Relaxed point defects in ScNbO4 (P2/c)

Each is one defect in a periodic cell, named by the atoms that it adds and removes. Nearby atoms may have rearranged, and its site needn't be the most stable one. Unless it was free, the lattice is the bulk crystal's, which may come from another functional.

C in place of one O atom (CNb16O63Sc16), loosely relaxed in r2SCAN:
96
Lattice="9.6426 -5.6885 -0.0158 -9.6426 -5.6885 0.0158 0.1735 -5.6885 -10.1837" pbc="T T T"
O -3.295 -14.82 -9.858
O 1.523 -9.163 -9.876
O -3.333 -9.116 -9.877
O 1.209 -11.976 -9.771
O 6.142 -11.984 -9.764
O -3.493 -12.027 -9.743
O 1.238 -6.42 -9.693
C 2.158 -15.131 -9.354
Nb 2.538 -13.021 -8.99
Sc -4.649 -10.423 -8.994
Sc 0.132 -16.127 -8.864
Nb -2.238 -13.187 -8.899
Sc 4.992 -10.356 -8.91
Sc 0.11 -10.306 -8.931
Nb -2.286 -7.482 -8.903
Nb 2.563 -7.523 -8.926
O -6.428 -9.384 -8.328
O -5.802 -12.046 -8.135
O -1.002 -11.993 -8.096
O 3.916 -12.047 -8.072
O 3.613 -9.151 -7.97
O -1.016 -6.355 -8.046
O -1.187 -14.815 -7.946
O -1.235 -9.132 -7.947
O 1.533 -13.557 -7.268
O -3.409 -7.969 -7.332
O 1.472 -7.96 -7.311
O 6.294 -7.936 -7.334
O 6.103 -10.75 -7.185
O -3.583 -10.746 -7.205
O 1.266 -10.749 -7.22
O 1.198 -5.088 -7.093
Sc 0.118 -12.375 -6.366
Nb -2.316 -9.608 -6.36
Nb 2.514 -9.592 -6.369
Nb 7.353 -9.587 -6.367
Sc 4.91 -6.712 -6.4
Nb -7.256 -9.54 -6.303
Sc 0.12 -6.778 -6.312
Sc -4.69 -6.705 -6.325
O -5.866 -10.672 -5.645
O 3.791 -10.73 -5.551
O -1.042 -10.74 -5.534
O -1.048 -5.074 -5.539
O -1.241 -13.61 -5.424
O -1.277 -7.959 -5.41
O -6.087 -7.948 -5.435
O 3.562 -7.92 -5.422
O -3.422 -9.106 -4.779
O 1.423 -9.132 -4.775
O 6.255 -9.101 -4.789
O 6.024 -6.292 -4.672
O 1.368 -3.439 -4.748
O 1.223 -11.991 -4.629
O 1.203 -6.357 -4.58
O -3.597 -6.288 -4.612
Sc -4.785 -10.326 -3.863
Nb 7.305 -7.446 -3.86
Sc 0.093 -10.327 -3.768
Sc 4.88 -10.28 -3.806
Nb -2.374 -7.486 -3.82
Nb 2.509 -7.526 -3.782
Nb -7.145 -7.449 -3.8
Sc 0.028 -4.688 -3.8
O -1.089 -11.979 -3.006
O -5.886 -6.298 -3.034
O -1.111 -6.304 -3.018
O 3.725 -6.265 -3.046
O -6.122 -9.111 -2.887
O -1.286 -9.113 -2.851
O 3.571 -9.07 -2.856
O -1.28 -3.402 -2.874
O 6.217 -7.916 -2.262
O 1.36 -7.965 -2.167
O -3.428 -7.944 -2.217
O 1.403 -2.229 -2.23
O -3.605 -5.06 -2.117
O 1.158 -5.055 -2.087
O 5.987 -5.03 -2.14
O 1.126 -10.722 -2.008
Nb -2.384 -9.597 -1.27
Sc -4.802 -6.718 -1.287
Sc -0.033 -6.707 -1.317
Sc 4.874 -6.68 -1.333
Nb -2.395 -3.872 -1.291
Nb 2.437 -3.898 -1.296
Sc 0.024 -1.032 -1.282
Nb 2.404 -9.523 -1.146
O -5.817 -5.067 -0.574
O -1.154 -5.051 -0.471
O 3.692 -5.045 -0.454
O -1.129 -10.753 -0.434
O 3.463 -7.77 -0.391
O 3.48 -2.256 -0.352
O -1.287 -7.973 -0.299
O -1.34 -2.252 -0.297

In in place of one Nb atom (InNb15O64Sc16, charge -2), loosely relaxed in r2SCAN:
96
Lattice="9.6426 -5.6885 -0.0158 -9.6426 -5.6885 0.0158 0.1735 -5.6885 -10.1837" pbc="T T T"
O -3.317 -14.819 -9.854
O 1.47 -14.827 -9.936
O 1.499 -9.084 -9.867
O 1.235 -11.887 -9.823
O -3.301 -9.124 -9.85
O -3.529 -12.001 -9.707
O 6.147 -12.006 -9.747
O 1.301 -6.298 -9.725
Sc 0.182 -10.397 -8.96
Sc 0.176 -16.003 -8.913
Nb -2.266 -13.169 -8.907
In 2.564 -13.161 -8.916
Sc 4.947 -10.394 -8.872
Sc -4.688 -10.315 -8.899
Nb -2.246 -7.479 -8.906
Nb 2.566 -7.46 -8.915
O -5.813 -11.987 -8.088
O -1.016 -12.008 -8.081
O -0.981 -6.315 -8.106
O -1.212 -14.814 -7.963
O 3.894 -11.887 -8.011
O -1.196 -9.131 -7.959
O 3.632 -9.083 -7.961
O -5.982 -9.14 -7.878
O 1.474 -7.954 -7.335
O -3.329 -7.934 -7.31
O 6.287 -7.933 -7.316
O 1.422 -13.686 -7.187
O 1.264 -10.768 -7.195
O 6.116 -10.752 -7.164
O -3.556 -10.746 -7.177
O 1.267 -5.102 -7.187
Sc 0.129 -12.417 -6.366
Nb -7.159 -9.565 -6.36
Nb -2.279 -9.59 -6.373
Nb 2.547 -9.628 -6.4
Nb 7.35 -9.576 -6.372
Sc -4.748 -6.747 -6.38
Sc 0.121 -6.745 -6.38
Sc 4.919 -6.702 -6.371
O -1.028 -5.064 -5.567
O -5.868 -10.757 -5.531
O 3.782 -10.753 -5.51
O -1.032 -10.739 -5.527
O -1.241 -7.941 -5.409
O 3.578 -7.946 -5.445
O 8.401 -7.933 -5.413
O -6.047 -7.967 -5.332
O -3.39 -9.126 -4.774
O 1.428 -9.132 -4.832
O 6.253 -9.121 -4.773
O 1.212 -6.326 -4.656
O 1.446 -3.467 -4.709
O 1.222 -12.006 -4.617
O -3.598 -6.313 -4.619
O 6.038 -6.303 -4.646
Nb 2.485 -7.486 -3.85
Sc 4.903 -10.354 -3.823
Sc -4.781 -10.312 -3.829
Sc 0.096 -10.311 -3.8
Nb -7.171 -7.487 -3.78
Nb -2.345 -7.483 -3.815
Nb 7.299 -7.461 -3.831
Sc 0.052 -4.665 -3.826
O -1.082 -11.992 -2.999
O -5.897 -6.328 -2.973
O -1.089 -6.315 -3.013
O 3.735 -6.32 -3.026
O 3.509 -9.158 -2.937
O -1.294 -9.126 -2.852
O -1.296 -3.432 -2.871
O -6.116 -9.133 -2.801
O 1.359 -7.97 -2.301
O -3.444 -7.939 -2.22
O 6.198 -7.931 -2.247
O 1.38 -2.258 -2.198
O 1.18 -10.757 -2.097
O -3.66 -5.062 -2.063
O 1.172 -5.064 -2.138
O 5.99 -5.048 -2.119
Nb -2.402 -9.591 -1.256
Nb 2.473 -9.567 -1.271
Sc 0.06 -6.752 -1.254
Sc 4.826 -6.726 -1.276
Nb -2.393 -3.889 -1.272
Sc 0.038 -1.014 -1.274
Sc -4.805 -6.743 -1.247
Nb 2.406 -3.939 -1.247
O 3.532 -7.997 -0.461
O -1.163 -5.067 -0.483
O 3.694 -5.078 -0.453
O -1.131 -10.749 -0.449
O -5.953 -5.101 -0.441
O -1.356 -7.936 -0.318
O 3.484 -2.264 -0.311
O -1.331 -2.246 -0.33

In in place of one Nb atom (InNb15O64Sc16), loosely relaxed in r2SCAN:
96
Lattice="9.6426 -5.6885 -0.0158 -9.6426 -5.6885 0.0158 0.1735 -5.6885 -10.1837" pbc="T T T"
O 1.272 -14.681 -10.076
O -3.318 -14.81 -9.851
O 1.092 -13.228 -9.865
O 1.519 -9.162 -9.852
O -3.263 -9.129 -9.83
O -3.539 -11.989 -9.702
O 6.065 -12.006 -9.738
O 1.305 -6.252 -9.734
Sc 0.101 -16.054 -8.877
Nb -2.238 -13.126 -8.924
Sc -4.672 -10.328 -8.912
Sc 4.962 -10.315 -8.881
Nb -2.311 -7.445 -8.898
Nb 2.555 -7.444 -8.908
In 2.828 -13.135 -8.759
Sc 0.048 -10.143 -8.844
O -0.948 -11.945 -8.162
O -5.828 -11.978 -8.093
O -1.026 -6.279 -8.093
O -1.172 -14.749 -7.977
O 3.854 -11.708 -7.87
O -5.964 -9.171 -7.876
O -1.226 -9.026 -7.878
O 3.662 -9.024 -7.949
O 1.431 -7.989 -7.378
O 1.285 -10.783 -7.317
O -3.376 -7.912 -7.307
O 6.324 -7.898 -7.332
O 1.496 -13.674 -7.166
O -3.543 -10.743 -7.189
O 6.15 -10.708 -7.176
O 1.256 -5.106 -7.196
Sc 0.152 -12.409 -6.406
Nb 2.597 -9.678 -6.441
Nb 7.378 -9.537 -6.374
Sc 0.09 -6.762 -6.388
Sc 4.933 -6.705 -6.387
Nb -7.178 -9.585 -6.341
Nb -2.326 -9.591 -6.314
Sc -4.703 -6.687 -6.304
O -1.02 -10.72 -5.551
O -1.002 -5.024 -5.566
O -5.867 -10.766 -5.536
O 3.57 -7.946 -5.492
O -1.216 -13.586 -5.387
O 3.816 -10.714 -5.442
O -1.267 -7.935 -5.388
O -6.031 -7.944 -5.329
O 1.456 -9.145 -4.886
O -3.423 -9.113 -4.76
O 6.285 -9.097 -4.771
O 1.198 -6.292 -4.68
O 1.466 -3.464 -4.697
O 1.241 -11.981 -4.646
O -3.579 -6.278 -4.601
O 6.048 -6.295 -4.644
Nb 2.472 -7.465 -3.936
Sc -4.804 -10.335 -3.825
Sc 0.114 -10.293 -3.806
Sc 4.987 -10.341 -3.792
Nb -7.152 -7.453 -3.79
Nb -2.374 -7.501 -3.801
Nb 7.31 -7.443 -3.821
Sc 0.069 -4.639 -3.818
O -1.116 -6.282 -3.055
O -1.072 -11.962 -2.998
O 3.56 -9.129 -2.951
O -5.889 -6.3 -2.956
O 3.716 -6.334 -3.039
O -6.114 -9.13 -2.81
O -1.291 -9.103 -2.839
O -1.26 -3.415 -2.835
O 1.36 -7.994 -2.389
O -3.499 -7.965 -2.249
O 6.23 -7.945 -2.216
O 1.381 -2.257 -2.207
O 1.194 -10.738 -2.077
O 5.945 -5.063 -2.102
O -3.607 -5.068 -2.014
O 1.162 -5.133 -2.035
Nb 2.55 -9.539 -1.382
Sc -0.036 -6.815 -1.418
Nb -2.428 -9.602 -1.257
Sc 4.809 -6.738 -1.307
Nb 2.422 -3.917 -1.272
Sc 0.036 -1.008 -1.278
Sc -4.811 -6.751 -1.238
Nb -2.321 -3.902 -1.242
O -1.17 -10.765 -0.437
O 3.508 -8.02 -0.417
O -1.487 -7.891 -0.422
O -5.98 -5.079 -0.444
O -1.033 -5.085 -0.442
O 3.605 -5.131 -0.399
O -1.292 -2.27 -0.255
O 3.473 -2.275 -0.303

In in place of one Nb atom (InNb15O64Sc16, charge +2), loosely relaxed in r2SCAN:
96
Lattice="9.6426 -5.6885 -0.0158 -9.6426 -5.6885 0.0158 0.1735 -5.6885 -10.1837" pbc="T T T"
O 1.199 -14.794 -9.984
O -3.149 -14.741 -9.878
O 0.52 -13.528 -9.912
O 1.545 -9.153 -9.881
O -3.298 -9.112 -9.845
O -3.481 -12.001 -9.714
O 6.078 -11.996 -9.748
O 1.303 -6.269 -9.734
Sc -4.655 -10.341 -8.893
Sc 4.99 -10.303 -8.914
Sc 0.048 -10.102 -8.857
Nb -2.343 -7.475 -8.885
Nb 2.561 -7.449 -8.914
Sc 0.035 -16.185 -8.795
Nb -2.309 -13.138 -8.764
In 2.776 -13.171 -8.741
O -0.943 -11.955 -8.175
O -5.816 -11.981 -8.104
O 3.862 -11.711 -7.953
O 3.678 -9.027 -7.96
O -1.044 -6.353 -8.024
O -1.203 -14.774 -7.94
O -5.969 -9.183 -7.891
O -1.258 -9.057 -7.855
O 1.43 -8.014 -7.397
O 1.445 -13.678 -7.269
O 1.289 -10.792 -7.344
O -3.398 -7.934 -7.291
O 6.299 -7.88 -7.26
O -3.546 -10.764 -7.172
O 6.136 -10.689 -7.189
O 1.261 -5.14 -7.161
Nb 2.589 -9.677 -6.463
Sc 0.144 -12.406 -6.4
Nb -7.17 -9.585 -6.366
Sc 4.88 -6.674 -6.357
Nb -2.344 -9.602 -6.29
Nb 7.388 -9.583 -6.323
Sc 0.115 -6.825 -6.336
Sc -4.72 -6.658 -6.346
O -1.035 -10.747 -5.554
O -1.001 -5.074 -5.563
O -5.889 -10.76 -5.529
O 3.809 -10.711 -5.461
O 3.56 -7.945 -5.49
O -6.048 -7.917 -5.39
O 8.436 -7.93 -5.387
O -1.257 -7.973 -5.346
O 1.445 -9.12 -4.897
O 1.248 -11.95 -4.667
O -8.173 -9.09 -4.737
O -3.421 -9.116 -4.702
O 6.297 -9.111 -4.742
O -3.588 -6.296 -4.607
O 1.206 -6.269 -4.645
O 6.037 -6.297 -4.643
Nb 2.474 -7.463 -3.941
Sc 0.076 -4.54 -3.871
Sc -4.821 -10.359 -3.828
Sc 0.112 -10.297 -3.838
Sc 4.982 -10.345 -3.799
Nb -2.382 -7.494 -3.804
Nb -7.127 -7.414 -3.828
Nb 7.304 -7.434 -3.813
O -1.114 -6.229 -3.107
O -1.088 -11.941 -2.987
O -5.87 -6.278 -2.956
O 3.719 -6.343 -3.032
O 3.571 -9.118 -2.934
O -6.057 -9.072 -2.842
O -1.266 -9.105 -2.813
O -1.244 -3.378 -2.812
O 1.346 -7.986 -2.367
O 6.233 -7.934 -2.204
O 1.41 -2.228 -2.247
O 1.191 -10.736 -2.091
O -3.342 -7.917 -2.117
O 1.206 -5.051 -2.109
O 5.953 -5.105 -2.107
O -3.595 -5.055 -2.024
Sc 0.04 -6.624 -1.591
Nb 2.526 -9.548 -1.418
Nb -2.406 -9.696 -1.326
Sc 4.779 -6.768 -1.286
Nb 2.478 -3.847 -1.295
Sc 0.034 -1.041 -1.281
Sc -4.78 -6.714 -1.244
Nb -2.316 -3.889 -1.244
O -1.008 -5.081 -0.463
O 3.665 -5.07 -0.455
O -1.168 -10.8 -0.415
O 3.29 -7.893 -0.425
O -5.966 -5.008 -0.439
O 3.508 -2.246 -0.313
O -1.057 -7.915 -0.246
O -1.279 -2.298 -0.213

In in place of one Nb atom (InNb15O64Sc16, charge +4), loosely relaxed in r2SCAN:
96
Lattice="9.6426 -5.6885 -0.0158 -9.6426 -5.6885 0.0158 0.1735 -5.6885 -10.1837" pbc="T T T"
O 1.195 -14.801 -9.99
O -3.115 -14.734 -9.863
O 0.526 -13.528 -9.912
O -3.307 -9.108 -9.851
O 1.553 -9.148 -9.888
O -3.484 -11.99 -9.732
O 6.075 -11.989 -9.724
O 1.305 -6.267 -9.739
Sc -4.659 -10.352 -8.9
Sc 5.013 -10.271 -8.925
Sc 0.058 -10.098 -8.858
Nb -2.324 -7.466 -8.885
Nb 2.546 -7.454 -8.925
Sc 0.048 -16.19 -8.795
Nb -2.308 -13.105 -8.774
In 2.767 -13.195 -8.737
O -0.938 -11.935 -8.173
O -5.817 -12.004 -8.097
O 3.881 -11.722 -7.978
O -1.045 -6.345 -8.013
O -1.163 -14.739 -7.924
O -5.994 -9.208 -7.889
O 3.673 -9.044 -7.948
O -1.252 -9.052 -7.85
O 1.323 -10.828 -7.358
O 1.417 -8.027 -7.406
O 1.42 -13.702 -7.27
O -3.406 -7.948 -7.301
O 6.308 -7.888 -7.276
O -3.545 -10.775 -7.181
O 6.149 -10.685 -7.196
O 1.265 -5.153 -7.161
Sc 0.111 -12.396 -6.395
Nb 2.559 -9.665 -6.441
Sc 4.901 -6.692 -6.355
Nb -7.149 -9.644 -6.342
Nb -2.361 -9.597 -6.294
Nb 7.392 -9.581 -6.309
Sc 0.107 -6.827 -6.32
Sc -4.687 -6.666 -6.339
O -1.039 -10.741 -5.561
O -0.999 -5.071 -5.558
O -5.876 -10.787 -5.506
O 3.805 -10.727 -5.495
O 3.561 -7.949 -5.479
O -6.077 -7.918 -5.438
O 8.43 -7.926 -5.379
O -1.273 -7.972 -5.343
O 1.43 -9.103 -4.9
O 1.24 -11.942 -4.682
O -8.168 -9.091 -4.743
O -3.444 -9.098 -4.711
O 6.291 -9.102 -4.744
O -3.59 -6.283 -4.612
O 1.215 -6.261 -4.643
O 6.044 -6.29 -4.642
Nb 2.487 -7.444 -3.926
Sc 0.081 -4.536 -3.865
Sc -4.803 -10.366 -3.802
Sc 0.105 -10.294 -3.842
Sc 4.968 -10.336 -3.807
Nb -2.383 -7.473 -3.793
Nb -7.16 -7.413 -3.828
Nb 7.302 -7.423 -3.8
O -1.113 -6.217 -3.101
O -1.092 -11.925 -2.986
O -5.879 -6.282 -2.985
O 3.726 -6.338 -3.009
O -6.06 -9.068 -2.854
O 3.553 -9.121 -2.939
O -1.258 -9.094 -2.82
O -1.24 -3.363 -2.803
O 1.342 -7.987 -2.362
O 1.403 -2.227 -2.253
O 6.231 -7.939 -2.2
O 1.183 -10.747 -2.1
O -3.339 -7.923 -2.115
O 5.97 -5.109 -2.091
O 1.212 -5.048 -2.106
O -3.601 -5.06 -2.045
Sc 0.038 -6.61 -1.577
Nb 2.512 -9.565 -1.423
Nb -2.385 -9.697 -1.33
Sc 4.79 -6.769 -1.266
Sc -4.783 -6.713 -1.264
Nb 2.497 -3.861 -1.301
Sc 0.022 -1.035 -1.285
Nb -2.336 -3.899 -1.243
O -1.013 -5.072 -0.455
O -1.167 -10.804 -0.407
O 3.269 -7.89 -0.428
O 3.682 -5.066 -0.45
O -5.97 -5.016 -0.445
O 3.518 -2.254 -0.314
O -1.049 -7.907 -0.234
O -1.287 -2.294 -0.213

In in place of one Nb atom (InNb15O64Sc16, charge -1, atomic moments summing to 0.8 μB), loosely relaxed in r2SCAN:
96
Lattice="9.6426 -5.6885 -0.0158 -9.6426 -5.6885 0.0158 0.1735 -5.6885 -10.1837" pbc="T T T"
O -3.308 -14.807 -9.863
O 1.458 -14.83 -9.944
O 1.502 -9.1 -9.869
O 1.239 -11.89 -9.813
O -3.303 -9.121 -9.848
O -3.526 -12.001 -9.717
O 6.113 -12.005 -9.716
O 1.299 -6.306 -9.727
Sc 0.172 -16.009 -8.908
Nb -2.268 -13.163 -8.91
In 2.564 -13.216 -8.915
Sc -4.685 -10.321 -8.905
Sc 0.152 -10.345 -8.949
Sc 4.978 -10.343 -8.882
Nb -2.244 -7.475 -8.905
Nb 2.565 -7.458 -8.915
O -5.811 -11.996 -8.086
O -0.983 -12.005 -8.113
O -0.986 -6.314 -8.097
O -1.21 -14.809 -7.966
O 3.893 -11.892 -8.017
O -1.204 -9.119 -7.951
O 3.627 -9.102 -7.96
O -5.971 -9.142 -7.87
O 1.469 -7.958 -7.339
O -3.337 -7.934 -7.308
O 6.29 -7.932 -7.327
O 1.43 -13.689 -7.19
O -3.548 -10.753 -7.184
O 1.275 -10.773 -7.214
O 6.116 -10.751 -7.165
O 1.272 -5.103 -7.186
Sc 0.131 -12.422 -6.372
Nb -2.291 -9.593 -6.363
Nb 2.529 -9.613 -6.388
Nb 7.358 -9.578 -6.373
Sc 0.123 -6.742 -6.371
Sc 4.924 -6.704 -6.366
Nb -7.153 -9.578 -6.35
Sc -4.715 -6.764 -6.339
O -1.022 -5.061 -5.559
O -5.862 -10.763 -5.527
O 3.78 -10.765 -5.543
O -1.029 -10.74 -5.542
O -1.246 -7.939 -5.409
O 3.576 -7.949 -5.443
O 8.401 -7.932 -5.417
O -6.043 -7.967 -5.333
O -3.396 -9.12 -4.773
O 1.419 -9.127 -4.828
O 6.251 -9.117 -4.781
O 1.452 -3.467 -4.707
O 1.223 -12.002 -4.628
O -3.595 -6.306 -4.615
O 1.214 -6.32 -4.646
O 6.041 -6.299 -4.643
Sc -4.776 -10.319 -3.823
Sc 0.09 -10.32 -3.807
Sc 4.899 -10.345 -3.831
Nb -7.175 -7.481 -3.785
Nb -2.343 -7.483 -3.815
Nb 2.489 -7.481 -3.845
Nb 7.299 -7.463 -3.831
Sc 0.056 -4.657 -3.816
O -1.084 -11.989 -3.002
O -5.9 -6.32 -2.985
O -1.091 -6.307 -3.015
O 3.734 -6.314 -3.017
O 3.504 -9.155 -2.938
O -1.29 -9.121 -2.857
O -1.296 -3.429 -2.866
O -6.106 -9.127 -2.801
O 1.358 -7.967 -2.296
O -3.439 -7.938 -2.221
O 6.198 -7.931 -2.244
O 1.382 -2.26 -2.202
O 1.175 -10.761 -2.102
O -3.666 -5.059 -2.072
O 1.176 -5.075 -2.105
O 5.984 -5.051 -2.102
Nb -2.394 -9.593 -1.267
Nb 2.466 -9.578 -1.28
Sc 0.03 -6.763 -1.29
Sc -4.809 -6.741 -1.259
Sc 4.825 -6.733 -1.273
Nb -2.402 -3.89 -1.273
Nb 2.425 -3.925 -1.257
Sc 0.033 -1.016 -1.278
O 3.526 -8.001 -0.455
O -1.159 -5.063 -0.482
O -1.139 -10.755 -0.445
O -5.959 -5.104 -0.444
O 3.681 -5.085 -0.431
O -1.349 -7.934 -0.322
O 3.488 -2.269 -0.306
O -1.334 -2.243 -0.32

In in place of one Nb atom (InNb15O64Sc16, charge +1, atomic moments summing to 0.9 μB), loosely relaxed in r2SCAN:
96
Lattice="9.6426 -5.6885 -0.0158 -9.6426 -5.6885 0.0158 0.1735 -5.6885 -10.1837" pbc="T T T"
O 1.281 -14.839 -10.065
O -3.273 -14.779 -9.857
O 1.533 -9.156 -9.862
O 0.859 -13.505 -9.841
O -3.285 -9.115 -9.84
O -3.516 -11.984 -9.703
O 6.079 -11.994 -9.743
O 1.303 -6.272 -9.729
Nb -2.267 -13.123 -8.866
Sc -4.668 -10.325 -8.896
Sc 4.971 -10.308 -8.89
Nb -2.329 -7.459 -8.893
Nb 2.562 -7.45 -8.905
Sc 0.073 -16.128 -8.82
In 2.767 -13.147 -8.758
Sc 0.055 -10.115 -8.84
O -0.918 -11.958 -8.19
O -5.82 -11.978 -8.094
O -1.033 -6.315 -8.057
O -1.191 -14.764 -7.974
O 3.869 -11.737 -7.93
O -5.983 -9.172 -7.887
O -1.248 -9.042 -7.875
O 3.663 -9.03 -7.945
O 1.423 -8 -7.382
O 1.298 -10.789 -7.326
O -3.391 -7.926 -7.3
O 6.318 -7.886 -7.311
O 1.476 -13.671 -7.198
O -3.546 -10.753 -7.18
O 6.141 -10.698 -7.177
O 1.263 -5.123 -7.168
Sc 0.145 -12.402 -6.4
Nb 2.58 -9.663 -6.433
Nb 7.385 -9.551 -6.358
Sc 0.105 -6.784 -6.357
Sc 4.918 -6.698 -6.371
Nb -7.162 -9.588 -6.342
Nb -2.34 -9.591 -6.306
Sc -4.715 -6.676 -6.331
O -1.024 -10.728 -5.562
O -1.003 -5.037 -5.556
O -5.867 -10.76 -5.527
O 3.812 -10.71 -5.46
O 3.554 -7.932 -5.489
O -1.217 -13.592 -5.387
O -6.038 -7.932 -5.352
O -1.264 -7.947 -5.377
O 1.444 -9.124 -4.875
O 6.283 -9.092 -4.768
O 1.244 -11.967 -4.656
O -8.175 -9.123 -4.703
O -3.422 -9.112 -4.737
O 1.202 -6.275 -4.657
O -3.576 -6.288 -4.612
O 6.046 -6.29 -4.64
Nb 2.474 -7.452 -3.926
Sc 5 -10.35 -3.809
Sc -4.801 -10.341 -3.814
Sc 0.105 -10.301 -3.824
Nb -2.367 -7.495 -3.807
Nb -7.143 -7.435 -3.805
Nb 7.307 -7.44 -3.816
Sc 0.079 -4.599 -3.829
O -1.103 -6.27 -3.063
O -1.074 -11.957 -2.993
O 3.592 -9.11 -2.964
O -5.883 -6.281 -2.954
O 3.72 -6.327 -3.028
O -6.09 -9.099 -2.822
O -1.288 -9.109 -2.841
O -1.26 -3.403 -2.832
O 1.369 -7.986 -2.359
O -3.448 -7.947 -2.206
O 6.229 -7.936 -2.21
O 1.388 -2.246 -2.225
O 1.21 -10.746 -2.1
O 1.182 -5.104 -2.052
O 5.952 -5.072 -2.092
O -3.595 -5.064 -2.022
Sc -0.008 -6.736 -1.47
Nb 2.569 -9.562 -1.434
Nb -2.417 -9.623 -1.278
Sc 4.798 -6.745 -1.29
Nb 2.447 -3.886 -1.279
Sc 0.041 -1.017 -1.278
Sc -4.798 -6.733 -1.241
Nb -2.319 -3.892 -1.243
O -1.148 -10.744 -0.426
O 3.39 -7.963 -0.417
O -1.426 -7.849 -0.425
O -1.014 -5.06 -0.447
O 3.628 -5.105 -0.42
O -5.955 -5.048 -0.444
O 3.487 -2.258 -0.306
O -1.295 -2.262 -0.245

In in place of one Nb atom (InNb15O64Sc16, charge +3, atomic moments summing to 0.8 μB), loosely relaxed in r2SCAN:
96
Lattice="9.6426 -5.6885 -0.0158 -9.6426 -5.6885 0.0158 0.1735 -5.6885 -10.1837" pbc="T T T"
O 1.21 -14.783 -9.968
O -3.126 -14.739 -9.873
O 0.51 -13.514 -9.915
O 1.552 -9.158 -9.891
O -3.302 -9.119 -9.85
O -3.481 -12 -9.732
O 6.069 -11.996 -9.73
O 1.307 -6.272 -9.737
Sc -4.656 -10.358 -8.903
Sc 5.015 -10.27 -8.935
Sc 0.055 -10.101 -8.86
Nb -2.333 -7.481 -8.894
Nb 2.557 -7.46 -8.926
Sc 0.036 -16.195 -8.805
In 2.779 -13.209 -8.76
Nb -2.308 -13.123 -8.778
O -0.939 -11.946 -8.175
O -5.813 -12.007 -8.101
O 3.872 -11.727 -7.985
O 3.674 -9.054 -7.955
O -1.046 -6.355 -8.024
O -1.166 -14.751 -7.932
O -5.986 -9.208 -7.888
O -1.256 -9.06 -7.857
O 1.32 -10.825 -7.351
O 1.422 -8.025 -7.408
O 1.442 -13.679 -7.261
O -3.405 -7.945 -7.302
O 6.307 -7.891 -7.278
O -3.547 -10.776 -7.18
O 6.144 -10.687 -7.202
O 1.26 -5.138 -7.167
Sc 0.105 -12.391 -6.388
Nb 2.565 -9.657 -6.44
Sc 4.897 -6.696 -6.356
Nb -7.144 -9.644 -6.343
Nb -2.357 -9.6 -6.298
Nb 7.39 -9.586 -6.322
Sc 0.108 -6.832 -6.335
Sc -4.686 -6.665 -6.344
O -1.04 -10.741 -5.56
O -1.001 -5.078 -5.567
O -5.874 -10.787 -5.51
O 3.807 -10.728 -5.499
O 3.557 -7.948 -5.483
O -6.08 -7.913 -5.442
O 8.437 -7.938 -5.384
O -1.267 -7.975 -5.348
O 1.43 -9.111 -4.896
O 6.293 -9.11 -4.754
O 1.236 -11.947 -4.675
O -8.167 -9.094 -4.746
O -3.443 -9.104 -4.716
O 1.212 -6.265 -4.653
O -3.587 -6.293 -4.614
O 6.046 -6.301 -4.644
Nb 2.476 -7.453 -3.929
Sc 0.073 -4.54 -3.874
Sc -4.799 -10.37 -3.81
Sc 0.1 -10.295 -3.837
Sc 4.977 -10.343 -3.813
Nb -2.378 -7.488 -3.801
Nb -7.161 -7.413 -3.821
Nb 7.304 -7.439 -3.803
O -1.112 -6.226 -3.107
O -1.089 -11.939 -2.989
O -5.877 -6.284 -2.987
O 3.724 -6.342 -3.022
O -6.058 -9.069 -2.864
O 3.56 -9.128 -2.947
O -1.27 -9.104 -2.823
O -1.246 -3.381 -2.812
O 1.347 -7.982 -2.363
O 1.407 -2.224 -2.254
O 6.231 -7.942 -2.204
O 1.182 -10.738 -2.094
O -3.342 -7.923 -2.118
O 5.965 -5.112 -2.097
O 1.213 -5.044 -2.118
O -3.602 -5.059 -2.042
Sc 0.048 -6.611 -1.59
Nb 2.521 -9.554 -1.429
Nb -2.395 -9.695 -1.333
Sc 4.788 -6.772 -1.278
Sc -4.785 -6.714 -1.263
Nb 2.493 -3.852 -1.304
Sc 0.028 -1.039 -1.283
Nb -2.324 -3.9 -1.245
O -1.006 -5.08 -0.46
O 3.679 -5.066 -0.46
O -1.164 -10.8 -0.417
O 3.297 -7.9 -0.434
O -5.973 -5.016 -0.448
O 3.516 -2.254 -0.319
O -1.049 -7.916 -0.245
O -1.284 -2.296 -0.219
